Relaxed structures: Ni2Si on InAlAs2(001)

The contact is strained to fit the semiconductor's face, in one or more orientations, and the learned potential PET-MAD chose the terminations. DFT then relaxed each cell, with the semiconductor's middle held.

A periodic cell with two interfaces (Al24As52In30Ni84Si42), relaxed in r2SCAN:
232
Lattice="8.3112 0 0 0 12.4669 0 -3.7275 3.5843 39.5871" pbc="T T T"
As 2.078 0 0
As 6.233 0 0
As 2.078 4.156 0
As 6.233 4.156 0
As 2.078 8.311 0
As 6.233 8.311 0
In 2.078 2.078 1.603
In 6.233 2.078 1.603
In 2.078 6.233 1.603
In 6.233 6.233 1.603
In 2.078 10.389 1.603
In 6.233 10.389 1.603
As 0 2.078 3.206
As 4.156 2.078 3.206
As 0 6.233 3.206
As 4.156 6.233 3.206
As 0 10.389 3.206
As 4.156 10.389 3.206
Al 0 4.156 4.554
Al 4.156 4.156 4.554
Al 0 8.311 4.554
Al 4.156 8.311 4.554
Al 0 12.467 4.554
Al 4.156 12.467 4.554
As 2.065 4.155 5.905
As 6.244 4.154 5.907
As 2.069 8.313 5.906
As 6.241 8.304 5.906
As 2.065 12.456 5.905
As 6.244 12.458 5.904
In 2.016 2.07 7.5
In 6.26 2.071 7.503
In 2.057 6.235 7.509
In 6.26 6.229 7.518
In 2.052 10.383 7.521
In 6.253 10.381 7.51
As 4.134 2.066 9.016
As 4.154 6.219 9.063
As 4.157 10.392 9.07
As -0.018 2.065 9.181
As 0.007 6.235 9.165
As -0.01 10.365 9.169
Al 4.133 4.116 10.37
Al 4.165 8.301 10.392
Al 4.121 12.492 10.382
Al -0.002 4.164 10.539
Al -0.054 12.434 10.542
Al 0.023 8.296 10.56
As 2.143 4.106 11.817
As 6.143 4.187 11.781
As 2.174 8.328 11.824
As 6.175 8.296 11.831
As 2.102 12.437 11.808
As 6.107 12.435 11.828
In 2.444 2.008 13.442
In 5.929 2.105 13.369
In 2.606 6.247 13.408
In 5.793 6.255 13.479
In 5.622 10.307 13.461
In 2.64 10.392 13.457
As 0.076 5.652 14.2
As -0.063 10.942 14.192
Ni 4.142 2.256 15.372
Ni 4.132 5.958 15.548
Ni 1.464 9.892 15.71
Ni 4.02 10.031 15.717
Si 0.028 12.762 15.66
Ni 6.808 2.101 15.804
Si 5.498 4.003 15.836
Si 2.928 7.994 15.839
Ni 6.443 10.843 15.845
Ni 1.545 1.988 15.862
Ni 0.395 4.167 15.907
Si 2.714 4.169 15.851
Ni 6.803 5.877 15.93
Ni 0.836 7.091 15.88
Ni 5.621 8.124 15.899
Si -0.53 8.859 15.886
Ni 3.009 12.368 15.929
Si 5.276 12.815 15.868
Si 2.655 10.661 17.544
Si -0.015 2.26 17.561
Ni 2.451 6.136 17.614
Si 5.389 6.476 17.611
Si 5.748 9.634 17.643
Ni 1.195 12.489 17.639
Ni -1.301 12.732 17.584
Si 2.974 13.974 17.576
Ni 5.166 2.012 17.722
Ni -1.497 3.994 17.688
Ni 4.259 4.438 17.729
Si 0.171 5.597 17.659
Ni -0.287 10.336 17.704
Ni 4.719 11.672 17.709
Ni 1.842 3.544 17.847
Ni -0.903 7.649 17.767
Ni 3.982 8.238 17.782
Ni 1.491 8.573 17.79
Ni 3.092 12.486 19.45
Ni -1.274 2.103 19.482
Ni 3.511 2.65 19.519
Si 5.497 3.772 19.546
Ni -1.621 5.818 19.5
Ni 0.755 6.749 19.539
Si -0.185 8.906 19.535
Ni 3.935 9.988 19.537
Ni 1.469 10.478 19.501
Ni 6.318 10.886 19.511
Si -0.09 12.145 19.48
Si 5.39 13.009 19.483
Ni 0.254 4.17 19.635
Si 2.552 4.783 19.571
Ni 4.236 6.278 19.567
Si 2.698 7.921 19.583
Ni 5.839 8.297 19.585
Ni 1.18 14.168 19.571
Ni 5.155 2.04 21.319
Ni 4.713 11.883 21.34
Ni 1.229 12.349 21.338
Si 2.899 13.872 21.34
Si -0.053 2.437 21.385
Ni 1.946 3.505 21.395
Ni 4.258 4.495 21.396
Si 0.066 5.614 21.415
Ni 2.359 6.186 21.421
Si 5.56 6.503 21.404
Ni -0.839 7.721 21.385
Ni 4.007 8.181 21.408
Ni 1.505 8.69 21.382
Si 5.624 9.756 21.385
Ni -0.406 10.357 21.37
Si 2.771 10.705 21.357
Ni -1.247 12.855 21.369
Ni -1.601 4.1 21.456
Ni -1.352 2.203 23.236
Ni 3.562 2.534 23.229
Ni 0.347 4.181 23.245
Si 2.669 4.679 23.226
Ni 0.713 6.819 23.228
Si 2.694 7.957 23.234
Si -0.204 8.914 23.215
Ni 3.953 10.015 23.211
Ni 1.478 10.455 23.218
Ni -2.052 10.987 23.198
Si -0.061 12.097 23.196
Ni 3.081 12.46 23.186
Si 5.327 13.111 23.208
Ni 1.161 14.131 23.202
Si 5.389 3.882 23.327
Ni -1.6 5.863 23.324
Ni 4.259 6.285 23.255
Ni 5.832 8.333 23.261
Ni 2.369 6.204 24.928
Ni 2.004 3.467 25.006
Ni 1.447 8.653 25.049
Ni -0.391 10.377 24.968
Ni 4.669 11.92 25.047
Ni 1.261 12.368 25.046
Ni -1.284 12.762 24.987
Si -0.031 2.33 25.087
Ni -1.521 4.019 25.107
Si 0.131 5.607 25.142
Ni -0.866 7.667 25.062
Ni 3.911 8.353 25.115
Si 5.658 9.825 25.103
Si 2.777 10.658 25.1
Ni 5.182 14.515 25.143
Si 5.385 6.66 25.202
Si 2.976 13.836 25.153
Ni 4.36 4.596 25.339
Ni 0.243 4.037 26.807
Si 2.513 4.814 26.763
Si -0.208 8.982 26.778
Ni 1.268 14.21 26.838
Ni -1.666 5.805 26.866
Ni -2.491 8.343 26.89
Ni 4.109 10.224 26.907
Ni 1.391 10.496 26.89
Ni -1.8 11.027 26.934
Ni 3.594 2.684 27.001
Ni 3.822 6.614 26.999
Ni 0.984 6.802 26.989
Si 0.038 12.328 26.963
Si 5.17 12.935 26.994
Ni -1.338 14.28 26.955
Si 5.688 3.682 27.118
Si 2.64 8.474 27.055
Ni 2.979 12.434 27.056
As -0.911 7.391 28.413
As 1.736 3.422 28.506
In 2.47 10.417 29.231
In 2.532 6.099 29.317
In -1.866 10.076 29.265
In 2.697 13.486 29.371
In -1.535 14.183 29.438
In -1.734 4.99 29.455
As 0.356 9.874 30.837
As 0.448 5.642 30.972
As 4.544 5.69 31.003
As 4.45 9.867 30.955
As 0.556 13.909 31.023
As 4.672 13.981 31.036
Al 0.52 3.562 32.335
Al 0.36 7.787 32.252
Al 4.544 7.776 32.33
Al 0.398 11.841 32.345
Al 4.573 3.61 32.358
Al 4.597 11.896 32.372
As -1.61 3.591 33.655
As 2.539 3.578 33.726
As 2.444 7.745 33.652
As -1.681 7.76 33.666
As -1.651 11.886 33.714
As 2.495 11.893 33.687
In -1.65 5.662 35.289
In 2.506 5.662 35.289
In -1.65 9.818 35.289
In 2.506 9.818 35.289
In -1.65 13.973 35.289
In 2.506 13.973 35.289
As 0.428 5.662 36.892
As 4.584 5.662 36.892
As 0.428 9.818 36.892
As 4.584 9.818 36.892
As 0.428 13.973 36.892
As 4.584 13.973 36.892
Al 0.428 3.584 38.239
Al 4.584 3.584 38.239
Al 0.428 7.74 38.239
Al 4.584 7.74 38.239
Al 0.428 11.896 38.239
Al 4.584 11.896 38.239

A periodic cell with two interfaces (Al21As47In25Ni88Si40), relaxed in r2SCAN:
221
Lattice="8.3112 0 0 0 12.4669 0 -1.1994 2.9781 35.837" pbc="T T T"
As 2.078 0 0
As 6.233 0 0
As 2.078 4.156 0
As 6.233 4.156 0
As 2.078 8.311 0
As 6.233 8.311 0
In 2.078 2.078 1.603
In 6.233 2.078 1.603
In 2.078 6.233 1.603
In 6.233 6.233 1.603
In 2.078 10.389 1.603
In 6.233 10.389 1.603
As 0 2.078 3.206
As 4.156 2.078 3.206
As 0 6.233 3.206
As 4.156 6.233 3.206
As 0 10.389 3.206
As 4.156 10.389 3.206
Al 0 4.156 4.554
Al 4.156 4.156 4.554
Al 0 8.311 4.554
Al 4.156 8.311 4.554
Al 0 12.467 4.554
Al 4.156 12.467 4.554
As 6.229 4.429 5.822
As 2.097 8.052 5.882
As 6.221 8.501 5.942
As 2.084 12.419 5.886
As 2.086 3.969 5.962
As 6.215 12.463 5.964
In 6.301 2.282 7.247
In 2.376 10.163 7.329
In 2.016 5.992 7.633
In 5.709 6.491 7.563
In 2.413 1.928 7.738
In 6.21 10.486 7.835
As 0.038 1.797 8.972
As 7.983 6.193 9.018
As 0.361 9.823 8.995
As 4.622 3.362 9.083
In 3.57 11.902 9.179
As 4.456 8.64 9.323
Al 3.86 5.864 9.664
Al 7.348 3.914 9.824
Al 7.635 12.022 9.869
Ni 1.591 5.249 10.342
Ni 3.557 1.791 10.421
Ni -0.179 8.072 10.483
Ni 5.602 10.991 10.454
Ni 2.972 7.841 10.935
Ni 5.3 4.516 11.013
Ni 1.07 10.825 11.004
Ni 7.199 1.666 11.146
Ni 1.031 2.796 11.073
Ni 7.502 5.72 11.453
Ni 5.297 8.829 11.47
Si 3.049 3.689 11.587
Si 5.309 12.939 11.591
Si 7.332 9.811 11.744
Ni 3.22 12.07 11.664
Si 1.111 13.017 11.735
Si 5.365 6.673 11.8
Si 1.151 6.786 11.888
Si 3.207 9.883 11.945
Ni 5.135 2.57 12.343
Ni 3.298 5.796 12.265
Ni 7.397 11.966 12.318
Si 7.323 3.589 12.362
Ni 1.177 8.917 12.477
Ni 2.77 1.684 12.852
Ni 1.076 4.6 12.896
Ni 7.166 7.756 12.892
Ni 5.145 10.902 12.906
Ni -0.031 1.759 13.395
Ni 5.89 5.049 13.384
Ni 3.885 8.065 13.372
Ni 1.68 11.259 13.409
Ni 3.664 3.856 13.889
Ni 5.843 13.179 13.913
Ni 7.838 10.062 13.999
Ni 1.668 6.941 14.058
Si 3.684 12.301 14.067
Si -0.428 5.983 14.173
Si 5.771 9.106 14.209
Si 1.671 2.893 14.395
Si 5.801 2.883 14.508
Si 3.756 5.993 14.533
Si 1.669 9.136 14.639
Si -0.389 12.23 14.561
Ni -0.473 3.833 14.791
Ni 3.683 10.124 14.777
Ni 5.76 6.984 14.898
Ni 1.647 13.199 14.958
Ni 3.928 1.82 15.301
Ni 1.783 4.938 15.394
Ni -0.271 8.026 15.358
Ni 5.953 11.183 15.358
Ni 7.303 1.601 15.833
Ni 5.23 4.686 15.834
Ni 3.184 7.836 15.854
Ni 1.067 10.962 15.894
Ni 3.347 12.049 16.39
Ni 7.475 5.785 16.453
Ni 5.38 8.937 16.492
Ni 1.219 2.69 16.579
Si 3.299 3.637 16.592
Si 7.441 9.892 16.6
Si 5.38 13.015 16.647
Si 1.214 6.769 16.671
Si 3.284 9.906 17.02
Si 7.454 3.64 17.09
Si 5.378 6.769 17.122
Ni 3.306 5.81 17.204
Ni 1.246 8.922 17.233
Si 1.21 12.981 17.151
Ni 5.391 2.684 17.267
Ni 7.445 12.047 17.267
Ni 3.154 1.565 17.844
Ni 7.357 7.826 17.835
Ni 5.179 10.982 17.844
Ni 1.095 4.72 17.895
Ni 5.97 4.901 18.338
Ni 3.837 8.069 18.332
Ni -0.269 1.793 18.366
Ni 1.839 11.161 18.359
Ni 3.66 3.864 18.808
Ni -0.444 10.103 18.825
Ni 1.579 6.976 18.946
Ni 5.772 13.211 18.918
Si -0.426 5.989 19.129
Si 5.823 9.121 19.069
Si 1.67 2.862 19.229
Si 3.751 12.254 19.201
Si 3.685 6.02 19.455
Si 1.618 9.134 19.489
Si 5.774 2.904 19.552
Ni 5.802 6.951 19.645
Si -0.448 12.197 19.591
Ni -0.405 3.825 19.747
Ni 3.693 10.075 19.744
Ni 1.618 13.154 19.786
Ni 3.805 1.921 20.308
Ni 5.925 11.138 20.265
Ni 1.864 4.927 20.398
Ni -0.329 8.184 20.386
Ni 5.014 4.727 20.759
Ni 3.042 7.82 20.802
Ni 7.281 14.1 20.775
Ni 0.941 10.755 20.978
Ni 7.364 5.729 21.312
Ni 5.433 8.889 21.285
Ni 3.222 11.995 21.406
Ni 1.212 2.666 21.507
Si 1.076 6.794 21.611
Si 5.261 12.982 21.584
Si 3.266 3.694 21.945
Si 5.315 6.761 21.875
Si 3.17 9.834 21.954
Si 1.126 12.914 22.005
Ni 5.36 2.682 22.084
Si 7.461 3.634 22.07
Si 7.4 9.796 22.087
Ni 7.25 12.025 22.078
Ni 3.257 5.871 22.281
Ni 1.252 8.868 22.721
Ni 7.363 7.645 22.752
Ni 5.057 10.793 22.825
Ni 3.2 14.019 22.753
Ni 0.989 4.819 22.872
Ni 5.709 4.913 23.195
Ni 3.928 8.102 23.214
Ni -0.368 14.121 23.319
Ni 0.731 11.369 23.694
As 3.115 11.929 23.896
As 1.622 2.775 24.016
As 1.967 7.013 23.988
As 6.032 2.747 24.259
As 5.813 7.068 24.34
As 6.723 11.652 24.285
In 4.865 9.493 25.324
In 0.754 9.453 25.378
In 0.851 5.005 25.514
In 0.676 13.147 25.656
In 5.1 4.875 25.758
In 4.919 13.333 25.774
As 7.002 9.221 27.075
As 2.864 9.272 27.088
As 2.932 5.043 27.191
As 7.211 5.035 27.294
As 2.796 13.367 27.298
As 7.044 13.358 27.415
Al 2.976 7.192 28.496
Al 7.119 7.198 28.533
Al 2.952 2.994 28.598
Al 7.079 11.212 28.593
Al 2.913 11.254 28.583
Al 7.163 2.978 28.667
As 5.038 2.986 29.94
As 5.038 7.139 29.901
As 0.899 7.153 29.895
As 0.847 11.271 29.948
As 4.996 11.273 29.939
As 0.917 2.986 29.983
In 0.878 5.056 31.539
In 5.034 5.056 31.539
In 0.878 9.211 31.539
In 5.034 9.211 31.539
In 0.878 13.367 31.539
In 5.034 13.367 31.539
As 2.956 5.056 33.142
As 7.112 5.056 33.142
As 2.956 9.211 33.142
As 7.112 9.211 33.142
As 2.956 13.367 33.142
As 7.112 13.367 33.142
Al 2.956 2.978 34.489
Al 7.112 2.978 34.489
Al 2.956 7.134 34.489
Al 7.112 7.134 34.489
Al 2.956 11.289 34.489
Al 7.112 11.289 34.489

A periodic cell with two interfaces (Al24As50In24Ni108Si48), relaxed in r2SCAN:
254
Lattice="4.1556 4.1556 0 -12.4669 12.4669 0 -3.7381 2.8184 39.0286" pbc="T T T"
As -2.078 4.156 0
As 2.078 4.156 0
As -6.233 8.311 0
As -2.078 8.311 0
As -10.389 12.467 0
As -6.233 12.467 0
In -2.078 2.078 1.603
In -6.233 6.233 1.603
In -2.078 6.233 1.603
In -10.389 10.389 1.603
In -6.233 10.389 1.603
In -10.389 14.545 1.603
As 0 2.078 3.206
As -4.156 6.233 3.206
As 0 6.233 3.206
As -8.311 10.389 3.206
As -4.156 10.389 3.206
As -8.311 14.545 3.206
Al -4.156 4.156 4.554
Al 0 4.156 4.554
Al -8.311 8.311 4.554
Al -4.156 8.311 4.554
Al -12.467 12.467 4.554
Al -8.311 12.467 4.554
As -2.059 4.099 5.912
As 2.091 4.113 5.9
As -6.254 8.342 5.862
As -2.085 8.328 5.901
As -10.391 12.449 5.948
As -6.263 12.445 5.939
In -2.036 1.999 7.543
In -2.001 6.211 7.459
In -6.336 6.293 7.463
In -6.326 10.333 7.544
In -10.509 10.362 7.562
In -10.468 14.538 7.565
As -4.192 6.467 8.974
As 0.049 6.461 9.157
As -4.231 10.444 9.241
As 0.022 2.155 9.315
As -8.497 9.607 9.271
As -8.394 14.286 9.325
Al -3.301 8.387 10.22
Al -6.688 11.184 10.347
Al -10.174 11.602 10.312
Al -4.067 4.526 10.418
Al -9.496 16.495 10.39
Al -0.622 4.381 10.469
Ni -4.538 12.037 10.94
Ni -8.289 12.776 11.124
Ni -11.663 13.381 11.221
Ni 1.324 5.686 11.295
Ni -5.241 7.027 11.332
Ni -2.113 6.337 11.413
Ni -5.014 9.633 11.54
Ni -8.533 10.255 11.602
Ni -7.888 15.107 11.649
Ni 1.082 3.273 11.822
Ni -1.697 8.744 11.94
Ni -2.415 3.914 11.979
Si -6.853 8.611 12.248
Si -6.322 13.493 12.277
Si -0.874 2.324 12.4
Si -9.817 14.201 12.431
Si -0.208 7.127 12.533
Si -3.656 7.968 12.639
Ni -6.588 11.233 12.723
Ni -3.129 10.539 12.793
Ni -10.096 11.895 12.751
Ni -9.438 16.715 12.824
Ni -0.476 4.9 12.924
Ni -3.927 5.608 12.945
Ni -4.633 12.543 13.521
Ni -8.152 13.175 13.629
Ni -11.677 13.886 13.71
Ni 1.476 6.212 13.785
Ni -5.462 7.578 13.835
Ni -2.024 6.935 13.871
Si -4.983 10.266 14.012
Si -8.442 10.893 13.967
Si -7.781 15.748 14.014
Si 1.19 3.962 14.134
Si -2.294 4.697 14.242
Si -1.607 9.512 14.203
Ni -6.906 9.348 14.747
Ni -10.377 10.039 14.71
Ni -0.751 3.101 14.842
Ni -9.708 14.881 14.774
Ni -0.06 7.936 14.889
Ni -3.558 8.661 14.908
Ni -6.579 11.786 15.248
Ni -10.068 12.464 15.274
Ni -0.395 5.516 15.45
Ni -3.167 11.079 15.392
Ni -9.397 17.291 15.357
Ni -3.866 6.21 15.495
Si -8.825 8.544 15.935
Si -8.128 13.349 15.979
Si -11.611 14.032 16.034
Si -2.606 2.251 16.11
Si -5.401 7.813 16.145
Si -1.927 7.098 16.178
Ni -8.524 10.787 16.345
Ni -5.105 10.09 16.425
Ni -7.846 15.607 16.388
Ni -1.643 9.36 16.533
Ni -11.327 16.286 16.48
Ni -2.319 4.502 16.555
Ni -7.052 8.765 17.327
Ni -6.294 13.599 17.264
Ni -9.765 14.296 17.289
Ni -0.764 2.51 17.367
Ni -0.077 7.349 17.417
Ni -3.566 8.054 17.424
Si -10.164 11.707 17.628
Si -6.724 11.023 17.662
Si -9.48 16.55 17.7
Si -0.475 4.762 17.796
Si -3.959 5.45 17.821
Si -3.285 10.316 17.75
Ni -8.235 12.596 18.343
Ni -4.805 11.895 18.398
Ni -11.696 13.274 18.38
Ni 1.461 5.658 18.463
Ni -2.016 6.34 18.489
Ni -5.509 7.036 18.468
Ni -8.6 10.164 18.896
Ni -7.897 15.005 18.921
Ni -5.152 9.463 18.984
Ni -11.363 15.699 19.009
Ni -2.362 3.935 19.076
Ni -1.682 8.772 19.067
Si -6.366 13.424 19.637
Si -9.823 14.121 19.636
Si -7.092 8.584 19.688
Si -13.293 14.833 19.716
Si -0.133 7.202 19.759
Si -3.629 7.903 19.761
Ni -6.673 11.157 20.015
Ni -10.117 11.863 19.96
Ni -9.438 16.727 20.042
Ni -0.414 4.946 20.134
Ni -3.226 10.479 20.11
Ni -3.898 5.644 20.154
Ni -8.211 13.149 20.902
Ni -11.656 13.869 20.918
Ni 1.52 6.276 21.014
Ni -1.967 6.965 21.006
Ni -5.471 7.631 21.002
Ni -4.772 12.445 20.954
Si -8.532 10.858 21.238
Si -11.951 11.593 21.235
Si -2.244 4.713 21.442
Si -5.741 5.362 21.411
Si -5.073 10.188 21.358
Si -11.239 16.495 21.405
Ni -10.457 9.981 21.991
Ni -9.725 14.874 21.962
Ni -0.698 3.111 22.105
Ni -4.172 3.788 22.125
Ni -3.534 8.64 22.111
Ni -7.015 9.296 22.061
Ni -6.716 11.741 22.52
Ni -10.103 12.43 22.475
Ni -13.485 13.157 22.599
Ni -0.321 5.524 22.667
Ni -3.87 6.235 22.654
Ni -7.326 6.884 22.669
Si -8.927 8.394 23.316
Si -8.213 13.277 23.286
Si -11.548 14.062 23.25
Si -2.533 2.267 23.401
Si -1.894 7.04 23.36
Si -5.417 7.853 23.352
Ni -7.879 15.519 23.536
Ni -8.631 10.649 23.581
Ni -1.604 9.292 23.726
Ni -5.212 10.129 23.697
Ni -11.223 16.318 23.749
Ni -2.296 4.548 23.767
Ni -9.764 14.326 24.545
Ni -3.541 7.906 24.602
Ni -7.122 8.818 24.605
Ni -6.425 13.487 24.569
Ni -0.072 7.29 24.656
Si -10.206 11.756 24.727
Ni -13.09 14.873 24.661
Si -3.307 10.186 24.95
Si -6.915 11.145 24.966
Si -9.276 16.652 25.015
Si -0.402 4.783 25.056
Si -3.944 5.419 25.135
Ni -5.568 6.995 25.544
Ni -4.882 11.804 25.672
Ni -10.93 18.149 25.729
Ni -1.996 6.299 25.831
Ni -8.501 12.679 25.885
Ni -11.437 13.335 26.032
Ni -7.785 15.054 26.035
Ni -5.082 9.341 26.12
Ni -2.268 3.909 26.194
Ni -1.714 8.767 26.209
Ni -8.754 10.205 26.179
Ni -11.197 15.812 26.209
As -7.125 8.309 26.916
As -3.644 7.638 27.028
As -0.145 7.186 27.095
As -13.159 14.869 27.09
As -9.642 14.528 27.275
As -10.223 11.736 27.366
In -6.603 13.072 27.628
As -5.052 10.772 27.913
As -7.706 10.361 28.377
In -10.402 17.127 28.406
In -1.772 5.04 28.457
In -5.795 5.405 28.667
In -5.895 8.102 29.647
In -10.002 13.213 29.636
As -3.71 4.915 30.327
As -12.216 17.32 30.301
As -12.431 13.148 30.423
As -7.551 13.24 30.402
As -3.591 8.994 30.507
As -8.29 9.066 30.564
Al 0.436 6.963 31.648
Al -12.156 15.26 31.732
Al -3.615 6.903 31.811
Al -3.753 11.046 31.83
Al -7.842 11.155 31.798
Al -7.903 15.291 31.811
As -5.769 6.972 33.12
As -1.563 6.961 33.141
As -9.955 11.16 33.141
As -14.18 15.286 33.123
As -10.035 15.264 33.102
As -5.805 11.121 33.178
In -1.66 4.896 34.73
In -5.816 9.052 34.73
In -1.66 9.052 34.73
In -9.972 13.208 34.73
In -5.816 13.207 34.73
In -9.972 17.363 34.73
As -3.738 4.896 36.333
As -7.894 9.052 36.333
As -3.738 9.052 36.333
As -12.049 13.208 36.333
As -7.894 13.208 36.333
As -12.049 17.363 36.333
Al -3.738 6.974 37.681
Al 0.417 6.974 37.681
Al -7.894 11.13 37.681
Al -3.738 11.13 37.681
Al -12.049 15.285 37.681
Al -7.894 15.285 37.681
